Relaxed structures from a DFT study of B substituting for Si at the (114)[1-10] symmetric tilt grain boundary in C11b WSi2

They can include metastable forms and reference structures, such as a clean host or a free molecule. Learned potentials proposed many of the starting structures, and made any amorphous part.

A periodic cell (1 B, 95 Si and 48 W atoms), relaxed in r2SCAN with the first 24 atoms held:
144
Lattice="6.8128 -5.9878 0 6.8128 5.9878 0 0 0 24.0096" pbc="T T T"
Si 7.663 -3.423 0.211
Si 5.392 2.565 0.211
Si 9.934 2.565 0.211
W 2.41 -1.005 0.593
W 6.952 -1.005 0.593
W 11.494 -1.005 0.593
Si 2.732 1.498 1.086
Si 7.274 1.498 1.086
Si 11.815 1.498 1.086
Si 4.811 -1.777 1.706
Si 9.353 -1.777 1.706
Si 7.082 4.211 1.706
Si 1.899 0.114 22.129
Si 6.441 0.114 22.129
Si 10.982 0.114 22.129
Si 6.487 -2.533 22.416
Si 4.215 3.455 22.416
Si 8.757 3.455 22.416
W 6.388 -5.093 22.952
W 4.117 0.895 22.952
W 8.659 0.895 22.952
Si 4.546 -1.522 23.356
Si 9.088 -1.522 23.356
Si 6.817 4.466 23.356
W 7.195 -5.24 2.116
W 4.923 0.75 2.115
W 9.467 0.749 2.115
Si 7.098 -2.682 2.596
Si 4.826 3.306 2.601
Si 9.369 3.307 2.601
Si 2.605 -0.095 3.083
Si 7.148 -0.096 3.077
Si 11.69 -0.098 3.079
W 4.856 -3.522 3.571
W 9.397 -3.521 3.575
W 7.127 2.468 3.574
Si 4.865 -0.935 4.106
Si 9.408 -0.938 4.106
Si 7.137 5.05 4.109
Si 7.128 -4.376 4.553
Si 4.854 1.616 4.557
Si 9.398 1.617 4.556
W 2.591 -1.801 5.069
W 7.135 -1.806 5.054
W 4.864 4.183 5.069
Si 2.581 0.766 5.588
Si 7.129 0.76 5.567
Si 11.668 0.756 5.566
Si 4.856 -2.655 6.043
Si 9.397 -2.654 6.056
Si 7.126 3.336 6.054
W 0.308 -0.085 6.547
W 4.853 -0.077 6.535
W 9.399 -0.08 6.537
Si 7.121 -3.498 7.049
Si 4.847 2.49 7.079
Si 9.396 2.498 7.07
Si 7.122 -0.92 7.526
Si 2.575 -0.914 7.561
Si 11.654 -0.93 7.554
W 7.123 1.633 8.038
W 11.65 1.619 8.025
W 2.581 1.63 8.058
Si 4.834 -1.765 8.515
Si 9.373 -1.783 8.543
Si 7.097 4.224 8.551
Si 7.127 -5.213 8.989
Si 4.858 0.763 8.99
Si 9.4 0.763 8.981
W 7.081 -2.647 9.419
W 4.796 3.335 9.529
W 9.364 3.353 9.511
Si 7.16 -0.121 10.092
Si 11.635 -0.132 10.109
Si 2.592 -0.113 10.169
Si 4.861 -3.484 10.401
Si 7.124 2.532 10.414
Si 9.235 -3.373 10.58
W 5.001 -0.94 10.957
W 9.411 -0.912 11.004
W 7.146 5.136 11.002
Si 6.883 -4.341 11.337
Si 4.467 1.469 11.339
Si 9.098 1.535 11.363
Si 3.725 -2.595 12.242
Si 5.905 3.37 12.194
B 8.904 -2.5 12.529
W 11.296 0.939 12.551
W 6.688 0.982 12.582
W 2.11 1.097 12.635
Si 6.53 -1.567 12.988
Si 1.85 -1.472 13.065
Si 10.923 -1.524 13.103
Si 6.606 -4.18 13.668
Si 4.302 1.762 13.723
Si 8.823 1.763 13.713
W 4.204 -0.756 14.093
W 8.735 -0.777 14.091
W 6.465 5.24 14.116
Si 4.291 -3.315 14.583
Si 8.801 -3.289 14.582
Si 6.551 2.68 14.594
Si 1.966 0.094 15.078
Si 6.496 0.076 15.055
Si 11.054 0.099 15.073
W 6.515 -2.472 15.556
W 4.245 3.521 15.587
W 8.792 3.515 15.56
Si 6.506 -5.048 16.092
Si 4.23 0.935 16.101
Si 8.771 0.932 16.102
Si 4.238 -1.617 16.537
Si 8.775 -1.626 16.551
Si 6.512 4.366 16.553
W 8.769 -4.188 17.07
W 6.497 1.797 17.059
W 11.036 1.803 17.051
Si 1.955 -0.761 17.562
Si 6.496 -0.765 17.559
Si 11.038 -0.76 17.566
Si 6.494 -3.334 18.037
Si 4.225 2.651 18.046
Si 8.765 2.653 18.038
W 4.221 0.075 18.529
W 8.761 0.079 18.529
W 13.304 0.079 18.531
Si 4.217 -2.494 19.058
Si 8.758 -2.494 19.062
Si 6.487 3.494 19.06
Si 1.948 0.919 19.541
Si 6.489 0.918 19.542
Si 11.031 0.92 19.54
W 1.939 -1.634 20.029
W 6.48 -1.631 20.029
W 11.023 -1.632 20.032
Si 6.493 -4.225 20.519
Si 4.223 1.762 20.52
Si 8.765 1.763 20.519
Si 4.19 -0.769 20.979
Si 8.73 -0.769 20.98
Si 6.461 5.219 20.979
W 4.241 -3.347 21.497
W 8.783 -3.348 21.499
W 6.512 2.64 21.498

A periodic cell (1 B, 95 Si and 48 W atoms), relaxed in r2SCAN with the first 24 atoms held:
144
Lattice="6.8128 -5.9878 0 6.8128 5.9878 0 0 0 24.0096" pbc="T T T"
Si 7.663 -3.423 0.211
Si 5.392 2.565 0.211
Si 9.934 2.565 0.211
W 2.41 -1.005 0.593
W 6.952 -1.005 0.593
W 11.494 -1.005 0.593
Si 2.732 1.498 1.086
Si 7.274 1.498 1.086
Si 11.815 1.498 1.086
Si 4.811 -1.777 1.706
Si 9.353 -1.777 1.706
Si 7.082 4.211 1.706
Si 1.899 0.114 22.129
Si 6.441 0.114 22.129
Si 10.982 0.114 22.129
Si 6.487 -2.533 22.416
Si 4.215 3.455 22.416
Si 8.757 3.455 22.416
W 6.388 -5.093 22.952
W 4.117 0.895 22.952
W 8.659 0.895 22.952
Si 4.546 -1.522 23.356
Si 9.088 -1.522 23.356
Si 6.817 4.466 23.356
W 7.193 -5.237 2.117
W 4.922 0.752 2.118
W 9.465 0.751 2.118
Si 7.096 -2.679 2.596
Si 4.825 3.31 2.599
Si 9.367 3.31 2.598
Si 2.604 -0.091 3.08
Si 7.146 -0.093 3.077
Si 11.688 -0.094 3.078
W 4.854 -3.517 3.573
W 9.396 -3.516 3.577
W 7.125 2.471 3.574
Si 4.862 -0.929 4.105
Si 9.406 -0.931 4.106
Si 7.133 5.058 4.107
Si 7.124 -4.369 4.55
Si 4.851 1.623 4.556
Si 9.395 1.623 4.553
W 2.59 -1.795 5.063
W 7.131 -1.796 5.063
W 4.859 4.191 5.068
Si 2.58 0.774 5.581
Si 7.122 0.77 5.564
Si 11.662 0.765 5.569
Si 4.849 -2.643 6.044
Si 7.122 3.345 6.044
Si 9.395 -2.642 6.055
W 0.307 -0.071 6.542
W 4.851 -0.068 6.542
W 9.389 -0.073 6.543
Si 7.116 -3.502 7.041
Si 4.84 2.511 7.078
Si 9.389 2.507 7.062
Si 2.568 -0.906 7.541
Si 7.116 -0.913 7.522
Si 11.65 -0.912 7.553
W 7.113 1.647 8.027
W 11.662 1.64 8.029
W 2.561 1.65 8.057
Si 4.823 -1.75 8.527
Si 7.095 4.237 8.534
Si 9.379 -1.769 8.556
Si 7.117 -5.205 8.996
Si 4.826 0.795 8.99
Si 9.4 0.779 8.982
W 7.066 -2.619 9.509
W 4.809 3.358 9.517
W 9.366 3.358 9.476
Si 7.107 -0.047 10.013
Si 2.577 -0.102 10.104
Si 11.662 -0.11 10.126
Si 4.826 -3.485 10.415
Si 7.131 2.559 10.414
Si 9.303 -3.393 10.58
W 4.92 -0.865 10.962
W 9.366 -0.858 10.976
W 7.157 5.121 10.972
Si 6.939 -4.356 11.383
Si 4.539 1.559 11.378
Si 9.144 1.6 11.354
Si 7.28 -1.778 11.892
Si 3.786 -2.58 12.306
Si 5.98 3.376 12.265
W 6.801 0.925 12.537
W 2.22 0.901 12.586
W 11.292 0.984 12.569
Si 1.856 -1.527 13.066
Si 10.865 -1.533 13.053
B 6.382 -1.296 13.536
Si 6.645 -4.192 13.678
Si 4.298 1.757 13.725
Si 8.878 1.758 13.718
W 4.234 -0.785 14.129
W 8.707 -0.756 14.12
W 6.465 5.222 14.107
Si 8.824 -3.31 14.526
Si 4.326 -3.338 14.605
Si 6.57 2.658 14.593
Si 1.964 0.079 15.074
Si 6.497 0.103 15.1
Si 11.052 0.071 15.066
W 6.527 -2.475 15.574
W 4.257 3.501 15.57
W 8.797 3.496 15.571
Si 6.51 -5.061 16.091
Si 4.226 0.916 16.107
Si 8.785 0.912 16.105
Si 8.789 -1.635 16.542
Si 6.515 4.357 16.548
Si 4.248 -1.635 16.559
W 8.77 -4.196 17.05
W 6.5 1.797 17.059
W 11.044 1.79 17.059
Si 1.959 -0.772 17.565
Si 6.505 -0.774 17.567
Si 11.044 -0.772 17.561
Si 6.502 -3.342 18.044
Si 4.225 2.646 18.04
Si 8.772 2.644 18.043
W 4.223 0.071 18.534
W 8.766 0.071 18.534
W 13.308 0.071 18.529
Si 4.22 -2.502 19.063
Si 8.761 -2.501 19.059
Si 6.49 3.489 19.062
Si 1.95 0.914 19.54
Si 6.492 0.913 19.544
Si 11.035 0.911 19.544
W 1.941 -1.637 20.03
W 6.483 -1.638 20.032
W 11.025 -1.638 20.03
Si 6.496 -4.23 20.52
Si 4.225 1.759 20.521
Si 8.767 1.759 20.521
Si 4.191 -0.772 20.981
Si 8.733 -0.772 20.98
Si 6.462 5.216 20.98
W 4.243 -3.351 21.499
W 8.784 -3.351 21.497
W 6.513 2.638 21.499

A periodic cell (1 B, 95 Si and 48 W atoms), relaxed in r2SCAN with the first 24 atoms held:
144
Lattice="6.8128 -5.9878 0 6.8128 5.9878 0 0 0 24.0096" pbc="T T T"
Si 7.663 -3.423 0.211
Si 5.392 2.565 0.211
Si 9.934 2.565 0.211
W 2.41 -1.005 0.593
W 6.952 -1.005 0.593
W 11.494 -1.005 0.593
Si 2.732 1.498 1.086
Si 7.274 1.498 1.086
Si 11.815 1.498 1.086
Si 4.811 -1.777 1.706
Si 9.353 -1.777 1.706
Si 7.082 4.211 1.706
Si 1.899 0.114 22.129
Si 6.441 0.114 22.129
Si 10.982 0.114 22.129
Si 6.487 -2.533 22.416
Si 4.215 3.455 22.416
Si 8.757 3.455 22.416
W 6.388 -5.093 22.952
W 4.117 0.895 22.952
W 8.659 0.895 22.952
Si 4.546 -1.522 23.356
Si 9.088 -1.522 23.356
Si 6.817 4.466 23.356
W 7.222 -5.24 2.117
W 4.951 0.748 2.115
W 9.494 0.748 2.116
Si 7.12 -2.684 2.598
Si 4.85 3.305 2.6
Si 9.392 3.304 2.601
Si 2.639 -0.102 3.079
Si 7.181 -0.101 3.078
Si 11.724 -0.1 3.082
W 4.894 -3.527 3.573
W 9.435 -3.528 3.567
W 7.165 2.462 3.568
Si 4.914 -0.944 4.105
Si 9.457 -0.942 4.105
Si 7.186 5.049 4.114
Si 7.176 -4.38 4.558
Si 4.904 1.609 4.553
Si 9.448 1.609 4.556
W 2.65 -1.813 5.07
W 7.191 -1.814 5.059
W 4.922 4.177 5.069
Si 2.646 0.747 5.569
Si 7.19 0.749 5.567
Si 11.734 0.753 5.583
Si 9.464 -2.664 6.045
Si 7.195 3.323 6.049
Si 4.926 -2.667 6.057
W 4.923 -0.093 6.531
W 9.472 -0.089 6.533
W 0.384 -0.089 6.554
Si 7.204 -3.516 7.06
Si 4.929 2.476 7.06
Si 9.481 2.472 7.071
Si 7.2 -0.935 7.543
Si 2.657 -0.936 7.564
Si 11.751 -0.928 7.564
W 2.669 1.608 8.024
W 7.212 1.621 8.031
W 11.761 1.612 8.069
Si 4.917 -1.804 8.531
Si 9.476 -1.776 8.514
Si 7.2 4.202 8.52
Si 4.963 0.741 8.966
Si 9.529 0.744 8.988
Si 7.23 -5.185 9.077
W 7.202 -2.597 9.453
W 4.884 3.317 9.509
W 9.457 3.31 9.523
Si 7.239 -0.117 10.133
Si 2.691 -0.121 10.156
Si 11.824 -0.105 10.248
Si 9.393 -3.5 10.396
Si 7.168 2.499 10.41
Si 5.152 -3.544 10.519
W 9.575 -0.954 10.944
W 5.046 -0.946 10.944
W 7.332 5.001 10.962
Si 4.48 1.434 11.31
Si 9.031 1.423 11.341
B 6.32 -5.428 12.034
Si 8.059 -2.6 12.045
Si 3.631 -2.604 12.08
Si 5.883 3.395 12.131
W 1.898 0.997 12.597
W 6.544 1.01 12.65
W 11.073 0.992 12.694
Si 1.829 -1.547 13.124
Si 6.338 -1.492 13.142
Si 10.832 -1.54 13.118
Si 6.476 -4.081 13.589
Si 4.153 1.782 13.662
Si 8.709 1.804 13.7
W 6.378 5.254 14.016
W 4.099 -0.736 14.088
W 8.645 -0.737 14.102
Si 4.177 -3.299 14.6
Si 8.704 -3.286 14.574
Si 6.44 2.701 14.586
Si 1.873 0.117 15.062
Si 6.423 0.118 15.092
Si 10.97 0.106 15.092
W 6.425 -2.449 15.582
W 4.162 3.528 15.564
W 8.694 3.536 15.576
Si 6.426 -5.021 16.056
Si 4.153 0.952 16.087
Si 8.7 0.952 16.096
Si 4.155 -1.601 16.539
Si 8.704 -1.605 16.54
Si 6.431 4.38 16.549
W 8.697 -4.177 17.053
W 6.427 1.813 17.066
W 10.975 1.81 17.066
Si 6.435 -0.753 17.567
Si 10.978 -0.754 17.564
Si 1.892 -0.749 17.56
Si 6.437 -3.329 18.043
Si 4.164 2.659 18.043
Si 8.71 2.659 18.047
W 4.166 0.087 18.527
W 8.712 0.085 18.53
W 13.253 0.088 18.52
Si 4.173 -2.484 19.061
Si 8.715 -2.486 19.058
Si 6.444 3.503 19.061
Si 1.905 0.926 19.54
Si 6.449 0.926 19.542
Si 10.992 0.924 19.543
W 1.905 -1.626 20.03
W 6.448 -1.627 20.031
W 10.989 -1.627 20.03
Si 6.467 -4.221 20.518
Si 4.195 1.767 20.519
Si 8.738 1.767 20.52
Si 4.167 -0.765 20.979
Si 8.708 -0.766 20.98
Si 6.438 5.223 20.977
W 4.224 -3.345 21.5
W 8.765 -3.346 21.499
W 6.494 2.643 21.5

A periodic cell (1 B, 95 Si and 48 W atoms), relaxed in r2SCAN with the first 24 atoms held:
144
Lattice="6.8128 -5.9878 0 6.8128 5.9878 0 0 0 24.0096" pbc="T T T"
Si 7.663 -3.423 0.211
Si 5.392 2.565 0.211
Si 9.934 2.565 0.211
W 2.41 -1.005 0.593
W 6.952 -1.005 0.593
W 11.494 -1.005 0.593
Si 2.732 1.498 1.086
Si 7.274 1.498 1.086
Si 11.815 1.498 1.086
Si 4.811 -1.777 1.706
Si 9.353 -1.777 1.706
Si 7.082 4.211 1.706
Si 1.899 0.114 22.129
Si 6.441 0.114 22.129
Si 10.982 0.114 22.129
Si 6.487 -2.533 22.416
Si 4.215 3.455 22.416
Si 8.757 3.455 22.416
W 6.388 -5.093 22.952
W 4.117 0.895 22.952
W 8.659 0.895 22.952
Si 4.546 -1.522 23.356
Si 9.088 -1.522 23.356
Si 6.817 4.466 23.356
W 7.212 -5.235 2.119
W 4.94 0.753 2.118
W 9.482 0.752 2.118
Si 7.112 -2.678 2.601
Si 4.84 3.31 2.6
Si 9.382 3.311 2.6
Si 2.626 -0.091 3.083
Si 7.168 -0.093 3.08
Si 11.71 -0.093 3.08
W 4.879 -3.517 3.574
W 9.42 -3.517 3.577
W 7.149 2.47 3.572
Si 4.895 -0.931 4.108
Si 9.436 -0.932 4.106
Si 7.166 5.057 4.108
Si 7.157 -4.366 4.558
Si 4.884 1.621 4.557
Si 9.427 1.623 4.555
W 2.626 -1.796 5.07
W 7.168 -1.798 5.072
W 4.896 4.189 5.069
Si 2.623 0.773 5.585
Si 7.163 0.765 5.57
Si 11.706 0.766 5.571
Si 7.166 3.339 6.048
Si 4.897 -2.646 6.052
Si 9.438 -2.65 6.056
W 0.357 -0.071 6.542
W 4.896 -0.071 6.544
W 9.438 -0.07 6.534
Si 7.175 -3.492 7.074
Si 4.896 2.498 7.069
Si 9.441 2.502 7.067
Si 11.706 -0.913 7.548
Si 2.628 -0.907 7.556
Si 7.168 -0.916 7.559
W 7.172 1.637 8.034
W 11.719 1.642 8.037
W 2.632 1.655 8.078
Si 4.895 -1.753 8.532
Si 9.425 -1.769 8.518
Si 7.155 4.232 8.52
Si 7.207 -5.21 8.995
Si 4.926 0.777 8.993
Si 9.463 0.769 8.976
W 7.161 -2.643 9.527
W 4.838 3.354 9.507
W 9.4 3.356 9.507
Si 2.629 -0.078 10.138
Si 11.747 -0.099 10.124
B 9.515 -3.201 10.224
Si 7.194 -0.104 10.153
Si 4.88 -3.44 10.414
Si 7.141 2.525 10.409
W 9.552 -0.917 10.925
W 4.982 -0.882 10.963
W 7.247 5.075 10.951
Si 9.06 1.495 11.343
Si 4.272 1.571 11.281
Si 6.781 -4.501 11.356
Si 8.294 -2.689 11.997
Si 3.687 -2.57 12.204
Si 5.893 3.391 12.159
W 6.59 0.992 12.595
W 11.179 0.994 12.602
W 2.045 0.952 12.668
Si 1.8 -1.539 13.101
Si 6.412 -1.547 13.053
Si 10.878 -1.509 13.098
Si 6.53 -4.223 13.707
Si 4.243 1.751 13.672
Si 8.77 1.763 13.691
W 4.153 -0.769 14.101
W 8.677 -0.758 14.087
W 6.403 5.221 14.098
Si 4.229 -3.32 14.592
Si 8.761 -3.317 14.579
Si 6.486 2.669 14.586
Si 1.922 0.082 15.081
Si 6.45 0.084 15.059
Si 10.996 0.087 15.073
W 6.469 -2.478 15.563
W 4.191 3.507 15.563
W 8.736 3.503 15.569
Si 6.46 -5.062 16.097
Si 4.186 0.928 16.092
Si 8.726 0.923 16.09
Si 4.196 -1.626 16.541
Si 8.735 -1.626 16.534
Si 6.462 4.36 16.541
W 8.729 -4.197 17.067
W 6.458 1.794 17.059
W 10.998 1.793 17.06
Si 1.919 -0.77 17.564
Si 6.462 -0.767 17.557
Si 11.002 -0.77 17.56
Si 6.463 -3.341 18.038
Si 4.19 2.646 18.038
Si 8.732 2.644 18.041
W 4.191 0.071 18.53
W 8.732 0.072 18.529
W 13.273 0.072 18.531
Si 4.191 -2.498 19.059
Si 8.733 -2.498 19.058
Si 6.462 3.489 19.058
Si 1.924 0.915 19.541
Si 6.466 0.915 19.539
Si 11.007 0.914 19.541
W 1.919 -1.637 20.031
W 6.461 -1.636 20.029
W 11.003 -1.636 20.03
Si 6.477 -4.228 20.518
Si 4.207 1.76 20.518
Si 8.748 1.76 20.518
Si 4.176 -0.772 20.979
Si 8.718 -0.772 20.978
Si 6.447 5.216 20.979
W 4.231 -3.35 21.501
W 8.773 -3.35 21.501
W 6.502 2.638 21.501

A periodic cell (1 B, 95 Si and 48 W atoms), relaxed in r2SCAN with the first 24 atoms held:
144
Lattice="6.8128 -5.9878 0 6.8128 5.9878 0 0 0 24.0096" pbc="T T T"
Si 7.663 -3.423 0.211
Si 5.392 2.565 0.211
Si 9.934 2.565 0.211
W 2.41 -1.005 0.593
W 6.952 -1.005 0.593
W 11.494 -1.005 0.593
Si 2.732 1.498 1.086
Si 7.274 1.498 1.086
Si 11.815 1.498 1.086
Si 4.811 -1.777 1.706
Si 9.353 -1.777 1.706
Si 7.082 4.211 1.706
Si 1.899 0.114 22.129
Si 6.441 0.114 22.129
Si 10.982 0.114 22.129
Si 6.487 -2.533 22.416
Si 4.215 3.455 22.416
Si 8.757 3.455 22.416
W 6.388 -5.093 22.952
W 4.117 0.895 22.952
W 8.659 0.895 22.952
Si 4.546 -1.522 23.356
Si 9.088 -1.522 23.356
Si 6.817 4.466 23.356
W 7.21 -5.24 2.118
W 4.939 0.748 2.119
W 9.481 0.748 2.117
Si 7.109 -2.683 2.597
Si 4.84 3.306 2.599
Si 9.38 3.304 2.599
Si 2.625 -0.101 3.077
Si 7.166 -0.099 3.078
Si 11.709 -0.1 3.078
W 4.876 -3.525 3.572
W 9.419 -3.525 3.571
W 7.147 2.464 3.574
Si 4.891 -0.942 4.105
Si 9.434 -0.939 4.105
Si 7.162 5.05 4.112
Si 7.153 -4.376 4.553
Si 4.883 1.612 4.554
Si 9.424 1.612 4.553
W 2.624 -1.81 5.07
W 7.164 -1.806 5.064
W 4.895 4.18 5.067
Si 2.617 0.751 5.562
Si 7.16 0.756 5.572
Si 11.705 0.752 5.568
Si 4.891 -2.661 6.048
Si 9.436 -2.657 6.043
Si 7.162 3.328 6.05
W 0.352 -0.085 6.549
W 4.89 -0.089 6.545
W 9.439 -0.081 6.536
Si 7.164 -3.518 7.047
Si 4.893 2.488 7.064
Si 9.437 2.479 7.069
Si 2.615 -0.935 7.546
Si 7.164 -0.927 7.546
Si 11.708 -0.921 7.559
W 2.621 1.613 8.014
W 7.164 1.626 8.04
W 11.721 1.626 8.04
Si 4.878 -1.794 8.526
Si 9.417 -1.774 8.518
Si 7.155 4.232 8.531
Si 9.469 0.743 8.985
Si 4.906 0.753 8.98
Si 7.178 -5.184 9.066
W 7.142 -2.59 9.493
W 4.849 3.338 9.496
W 9.418 3.315 9.519
Si 2.634 -0.134 10.088
Si 7.184 -0.097 10.126
Si 11.755 -0.132 10.218
Si 4.869 -3.626 10.427
Si 9.414 -3.517 10.382
Si 7.134 2.556 10.412
W 4.974 -0.956 10.968
W 9.507 -0.93 10.961
W 7.261 5.08 10.964
Si 4.581 1.506 11.331
Si 8.995 1.471 11.357
B 6.343 -2.785 11.586
Si 8.279 -2.694 12.213
Si 3.597 -2.624 12.19
Si 5.975 3.409 12.233
Si 6.657 -4.779 12.353
W 2.279 0.897 12.527
W 6.647 0.993 12.619
W 11.032 0.923 12.651
Si 1.806 -1.559 13.135
Si 10.868 -1.579 13.106
Si 6.345 -1.518 13.191
Si 8.789 1.749 13.737
Si 4.303 1.788 13.705
W 8.685 -0.79 14.099
W 4.132 -0.745 14.108
W 6.396 5.218 14.061
Si 8.67 -3.371 14.59
Si 4.339 -3.341 14.575
Si 6.516 2.696 14.604
Si 1.891 0.101 15.051
Si 6.469 0.117 15.112
Si 11.017 0.095 15.081
W 6.465 -2.413 15.625
W 4.188 3.507 15.571
W 8.748 3.518 15.584
Si 6.457 -4.963 15.965
Si 4.181 0.932 16.106
Si 8.744 0.929 16.11
Si 8.741 -1.625 16.546
Si 6.466 4.387 16.543
Si 4.194 -1.623 16.552
W 8.733 -4.191 17.061
W 6.462 1.811 17.07
W 10.995 1.795 17.074
Si 1.918 -0.754 17.555
Si 6.462 -0.769 17.568
Si 11.009 -0.759 17.559
Si 6.461 -3.34 18.041
Si 4.192 2.653 18.045
Si 8.736 2.656 18.048
W 4.191 0.082 18.541
W 8.737 0.079 18.541
W 13.276 0.087 18.514
Si 4.194 -2.49 19.061
Si 8.732 -2.492 19.059
Si 6.463 3.502 19.059
Si 1.924 0.921 19.539
Si 6.468 0.921 19.543
Si 11.009 0.922 19.541
W 1.92 -1.629 20.034
W 6.463 -1.631 20.041
W 11.005 -1.63 20.033
Si 6.478 -4.224 20.515
Si 4.207 1.764 20.52
Si 8.75 1.764 20.521
Si 4.177 -0.768 20.981
Si 8.718 -0.768 20.98
Si 6.449 5.226 20.969
W 4.232 -3.347 21.506
W 8.773 -3.347 21.503
W 6.502 2.643 21.505

A periodic cell (96 Si and 48 W atoms), relaxed in r2SCAN with the first 24 atoms held:
144
Lattice="6.8128 -5.9878 0 6.8128 5.9878 0 0 0 24.0096" pbc="T T T"
Si 7.663 -3.423 0.211
Si 5.392 2.565 0.211
Si 9.934 2.565 0.211
W 2.41 -1.005 0.593
W 6.952 -1.005 0.593
W 11.494 -1.005 0.593
Si 2.732 1.498 1.086
Si 7.274 1.498 1.086
Si 11.815 1.498 1.086
Si 4.811 -1.777 1.706
Si 9.353 -1.777 1.706
Si 7.082 4.211 1.706
Si 1.899 0.114 22.129
Si 6.441 0.114 22.129
Si 10.982 0.114 22.129
Si 6.487 -2.533 22.416
Si 4.215 3.455 22.416
Si 8.757 3.455 22.416
W 6.388 -5.093 22.952
W 4.117 0.895 22.952
W 8.659 0.895 22.952
Si 4.546 -1.522 23.356
Si 9.088 -1.522 23.356
Si 6.817 4.466 23.356
W 7.206 -5.238 2.114
W 4.935 0.75 2.114
W 9.477 0.75 2.114
Si 7.106 -2.681 2.596
Si 4.835 3.307 2.596
Si 9.377 3.307 2.596
Si 2.619 -0.097 3.076
Si 7.161 -0.097 3.076
Si 11.703 -0.097 3.076
W 4.871 -3.522 3.569
W 9.413 -3.522 3.569
W 7.142 2.466 3.569
Si 4.884 -0.936 4.102
Si 9.426 -0.936 4.102
Si 7.155 5.052 4.102
Si 7.146 -4.372 4.55
Si 4.875 1.615 4.55
Si 9.417 1.615 4.55
W 2.614 -1.804 5.061
W 7.156 -1.804 5.061
W 4.885 4.184 5.061
Si 2.609 0.759 5.565
Si 7.151 0.759 5.565
Si 11.693 0.759 5.565
Si 4.882 -2.655 6.043
Si 9.423 -2.655 6.043
Si 7.152 3.332 6.043
W 0.341 -0.081 6.532
W 4.883 -0.081 6.532
W 9.425 -0.081 6.532
Si 7.153 -3.496 7.06
Si 4.882 2.491 7.06
Si 9.424 2.491 7.06
Si 2.608 -0.922 7.542
Si 7.15 -0.922 7.542
Si 11.692 -0.922 7.542
W 2.613 1.629 8.029
W 7.155 1.629 8.029
W 11.697 1.629 8.029
Si 4.869 -1.766 8.518
Si 9.411 -1.766 8.518
Si 7.14 4.222 8.518
Si 7.17 -5.221 8.978
Si 4.899 0.767 8.978
Si 9.441 0.767 8.978
W 7.117 -2.643 9.496
W 4.846 3.345 9.496
W 9.388 3.345 9.496
Si 2.636 -0.117 10.123
Si 7.178 -0.117 10.123
Si 11.72 -0.117 10.123
Si 4.864 -3.457 10.412
Si 9.406 -3.457 10.412
Si 7.135 2.53 10.412
W 4.958 -0.897 10.947
W 9.5 -0.897 10.947
W 7.228 5.091 10.947
Si 6.811 -4.464 11.351
Si 4.54 1.524 11.351
Si 9.081 1.523 11.351
Si 3.695 -2.57 12.223
Si 8.237 -2.57 12.223
Si 5.966 3.418 12.223
W 2.136 1.001 12.596
W 6.678 1.001 12.596
W 11.22 1.001 12.596
Si 1.811 -1.504 13.087
Si 6.354 -1.503 13.087
Si 10.895 -1.504 13.087
Si 6.547 -4.213 13.71
Si 4.276 1.775 13.71
Si 8.818 1.775 13.71
W 4.15 -0.753 14.12
W 8.692 -0.753 14.12
W 6.421 5.235 14.12
Si 4.25 -3.31 14.602
Si 8.792 -3.31 14.602
Si 6.521 2.678 14.602
Si 1.923 0.093 15.08
Si 6.465 0.093 15.08
Si 11.007 0.093 15.08
W 6.484 -2.469 15.574
W 4.213 3.519 15.574
W 8.755 3.519 15.574
Si 6.47 -5.054 16.107
Si 4.199 0.933 16.107
Si 8.74 0.933 16.107
Si 4.209 -1.618 16.555
Si 8.751 -1.618 16.555
Si 6.48 4.369 16.555
W 8.739 -4.186 17.066
W 6.468 1.801 17.066
W 11.01 1.801 17.066
Si 1.931 -0.762 17.569
Si 6.473 -0.762 17.569
Si 11.014 -0.762 17.569
Si 6.472 -3.335 18.047
Si 4.201 2.653 18.047
Si 8.742 2.653 18.047
W 4.199 0.078 18.537
W 8.741 0.078 18.537
W 13.283 0.078 18.537
Si 4.198 -2.494 19.065
Si 8.74 -2.494 19.065
Si 6.469 3.494 19.065
Si 1.931 0.919 19.547
Si 6.473 0.919 19.547
Si 11.015 0.919 19.547
W 1.925 -1.632 20.033
W 6.467 -1.632 20.033
W 11.009 -1.632 20.033
Si 6.482 -4.225 20.523
Si 4.211 1.763 20.523
Si 8.753 1.763 20.523
Si 4.18 -0.769 20.983
Si 8.722 -0.769 20.983
Si 6.451 5.219 20.983
W 4.234 -3.348 21.502
W 8.776 -3.348 21.502
W 6.505 2.64 21.502
